Relaxed surfaces of CaSiO3 (Pm-3m)

Miller indices refer to the conventional cell with roughly a = 3.6 Å. A slab's termination, or an adsorbate's site, needn't be the most stable one. Unless it was free, the lattice is the bulk crystal's, which may come from another functional.

A (100) slab (8 Ca, 24 O and 8 Si atoms), relaxed in r2SCAN:
40
Lattice="3.5708 0 0 0 7.1417 0 0 0 29.3034" pbc="T T F"
Ca 0 7.055 7.506
O 1.785 1.29 7.74
O 1.785 5.68 7.745
Si 1.785 1.851 9.243
Si 1.785 5.113 9.246
O 1.785 3.482 9.415
O 0 1.541 9.46
O 0 5.42 9.462
O 1.785 1.547 11.062
Ca 0 3.482 11.08
O 1.785 5.417 11.063
Ca 0 7.052 11.17
O 1.785 3.481 12.778
O 0 1.709 12.878
Si 1.785 1.679 12.858
O 0 5.253 12.879
Si 1.785 5.284 12.858
O 1.785 7.052 12.936
Ca 0 3.481 14.629
O 1.785 1.696 14.652
O 1.785 5.267 14.652
Ca 0 7.052 14.674
O 0 1.682 16.425
Si 1.785 1.713 16.445
O 1.785 3.482 16.368
Si 1.785 5.249 16.445
O 0 5.28 16.425
O 1.785 7.052 16.525
Ca 0 3.481 18.133
O 1.785 1.846 18.24
O 1.785 5.117 18.242
Ca 0 7.052 18.223
O 0 1.849 19.841
O 0 5.112 19.844
O 1.785 7.053 19.888
Si 1.785 1.542 20.058
Si 1.785 5.422 20.061
O 1.785 2.109 21.558
O 1.785 4.86 21.563
Ca 0 3.484 21.797

A (211) slab (11 Ca, 33 O and 11 Si atoms), relaxed in r2SCAN with the first 23 atoms held:
55
Lattice="5.0499 0 0 0 6.1849 0 0 0 31.0557" pbc="T T F"
O 0 2.062 12.612
Ca 2.525 2.062 12.612
Si 2.525 5.154 12.612
O 1.262 4.123 13.341
O 3.787 4.123 13.341
Ca 0 0 14.07
O 2.525 0 14.07
Si 0 3.092 14.07
O 1.262 2.062 14.799
O 3.787 2.062 14.799
Si 2.525 1.031 15.528
O 0 4.123 15.528
Ca 2.525 4.123 15.528
O 1.262 0 16.257
O 3.787 0 16.257
Ca 0 2.062 16.986
O 2.525 2.062 16.986
Si 0 5.154 16.986
O 1.262 4.123 17.715
O 3.787 4.123 17.715
O 0 0 18.443
Ca 2.525 0 18.443
Si 2.525 3.092 18.443
O 5 5.89 7.177
Ca 5.037 1.802 7.997
O 2.518 1.871 8.32
Si 0.027 5.017 8.468
O 1.372 4.164 8.817
O 3.882 3.994 8.897
Si 2.52 2.987 9.575
Ca 2.526 0.025 9.725
O 5.036 6.173 9.7
O 1.165 2.112 10.407
O 3.724 2.018 10.51
O 2.524 4.145 11.1
Si 5.035 1.056 11.171
Ca 5.033 4.061 11.214
O 1.289 0.03 11.867
O 3.823 6.157 11.91
O 3.823 2.089 19.146
O 1.289 2.031 19.188
Ca 5.033 4.186 19.841
Si 5.035 1.006 19.885
O 2.524 4.102 19.956
O 3.724 0.044 20.546
O 1.165 6.134 20.649
Ca 2.526 2.037 21.33
O 5.036 2.073 21.355
Si 2.52 5.26 21.481
O 1.372 4.082 22.238
O 3.882 4.252 22.159
Si 0.027 3.23 22.587
O 2.518 0.191 22.736
Ca 5.037 0.26 23.059
O 5 2.357 23.878
